Relaxed crystal structures

CaSnF6 (R-3), relaxed in r2SCAN0:
{"group": "R-3", "cell": {"a": 5.863, "c": 14.537}, "sites": [["Ca", "3a", 0, 0, 0], ["Sn", "3b", 0, 0, 0.5], ["F", "18f", 0.0235, 0.4682, 0.2443]]}

CaHfF6 (Fm-3m), relaxed in r2SCAN0:
{"group": "Fm-3m", "cell": {"a": 8.481}, "sites": [["Ca", "4b", 0.5, 0.5, 0.5], ["Hf", "4a", 0, 0, 0], ["F", "24e", 0.2352, 0, 0]]}

KPF6 (Fm-3m), relaxed in r2SCAN0:
{"group": "Fm-3m", "cell": {"a": 8.46}, "sites": [["K", "4b", 0.5, 0.5, 0.5], ["P", "4a", 0, 0, 0], ["F", "24e", 0.1891, 0, 0]]}

CaSiF6 (Fm-3m), relaxed in r2SCAN0:
{"group": "Fm-3m", "cell": {"a": 7.833}, "sites": [["Ca", "4b", 0.5, 0.5, 0.5], ["Si", "4a", 0, 0, 0], ["F", "24e", 0.2141, 0, 0]]}

BeSiF6 (Fm-3m), relaxed in r2SCAN0:
{"group": "Fm-3m", "cell": {"a": 6.811}, "sites": [["Be", "4b", 0.5, 0.5, 0.5], ["Si", "4a", 0, 0, 0], ["F", "24e", 0.2456, 0, 0]]}

LiPF6 (Fm-3m), relaxed in r2SCAN0:
{"group": "Fm-3m", "cell": {"a": 7.203}, "sites": [["Li", "4b", 0.5, 0.5, 0.5], ["P", "4a", 0, 0, 0], ["F", "24e", 0.2217, 0, 0]]}

MgSiF6 (Fm-3m), relaxed in r2SCAN0:
{"group": "Fm-3m", "cell": {"a": 7.268}, "sites": [["Mg", "4b", 0.5, 0.5, 0.5], ["Si", "4a", 0, 0, 0], ["F", "24e", 0.2303, 0, 0]]}

YAlF6 (Fm-3m), relaxed in r2SCAN0:
{"group": "Fm-3m", "cell": {"a": 7.91}, "sites": [["Y", "4b", 0.5, 0.5, 0.5], ["Al", "4a", 0, 0, 0], ["F", "24e", 0.2265, 0, 0]]}

LuAlF6 (Fm-3m), relaxed in r2SCAN0:
{"group": "Fm-3m", "cell": {"a": 7.831}, "sites": [["Lu", "4b", 0.5, 0.5, 0.5], ["Al", "4a", 0, 0, 0], ["F", "24e", 0.2288, 0, 0]]}

MgHfF6 (Fm-3m), relaxed in r2SCAN0:
{"group": "Fm-3m", "cell": {"a": 7.917}, "sites": [["Mg", "4b", 0.5, 0.5, 0.5], ["Hf", "4a", 0, 0, 0], ["F", "24e", 0.2516, 0, 0]]}

MgHfF6 (P4/mmm), relaxed in r2SCAN0:
{"group": "P4/mmm", "cell": {"a": 5.615, "c": 4.013}, "sites": [["Hf", "1a", 0, 0, 0], ["Mg", "1c", 0.5, 0.5, 0], ["F", "1b", 0, 0, 0.5], ["F", "1d", 0.5, 0.5, 0.5], ["F", "4j", 0.2478, 0.2478, 0]]}

MgHfF6 (P312), relaxed in r2SCAN0:
{"group": "P312", "cell": {"a": 5.461, "c": 5.027}, "sites": [["Mg", "1c", "1/3", "2/3", 0], ["Hf", "1e", "2/3", "1/3", 0], ["F", "6l", 0.3871, -0.0013, 0.2106]]}
